Relaxed surfaces of S4GeCu2Sr (I-42m)

Miller indices refer to the conventional cell with roughly a = 6.4 Å, c = 7.6 Å. A slab's termination, or an adsorbate's site, needn't be the most stable one. Unless it was free, the lattice is the bulk crystal's, which may come from another functional.

A (001) slab (6 Cu, 3 Ge, 12 S and 3 Sr atoms), relaxed in r2SCAN+rVV10:
24
Lattice="6.276 0 0 0 6.276 0 0 0 27.5829" pbc="T T F"
S 5.05 1.387 8.359
S 1.226 4.889 8.359
Cu 0 3.138 8.518
Ge 0 0 9.583
Sr 3.138 3.138 9.907
S 1.255 1.211 10.996
S 5.021 5.065 10.996
Cu 0 3.138 11.618
Cu 3.138 0 11.75
S 4.409 1.879 12.486
S 1.867 4.397 12.486
Sr 0 0 13.791
Ge 3.138 3.138 13.791
S 1.867 1.879 15.097
S 4.409 4.397 15.097
Cu 3.138 0 15.833
Cu 0 3.138 15.965
S 5.021 1.211 16.587
S 1.255 5.065 16.587
Sr 3.138 3.138 17.676
Ge 0 0 18
Cu 0 3.138 19.065
S 1.226 1.387 19.224
S 5.05 4.889 19.224

A (001) slab (6 Cu, 3 Ge, 12 S and 3 Sr atoms), relaxed in r2SCAN+rVV10 with the first 8 atoms held:
24
Lattice="6.276 0 0 0 6.276 0 0 0 26.8625" pbc="T T F"
Cu 3.138 0 11.761
Cu 0 3.138 11.761
S 5.014 1.262 12.481
S 1.262 5.014 12.481
Ge 0 0 13.791
Sr 3.138 3.138 13.791
S 1.262 1.262 15.102
S 5.014 5.014 15.102
S 4.562 1.714 8.372
S 1.714 4.562 8.372
Cu 3.138 0 9.07
Cu 0 3.138 9.07
Ge 3.138 3.138 9.51
Sr 0 0 10.079
S 1.896 1.896 10.957
S 4.38 4.38 10.957
Cu 3.138 0 15.903
Cu 0 3.138 15.903
S 4.374 1.902 16.386
S 1.902 4.374 16.386
Sr 0 0 17.773
Ge 3.138 3.138 17.902
S 1.839 1.839 18.972
S 4.437 4.437 18.972
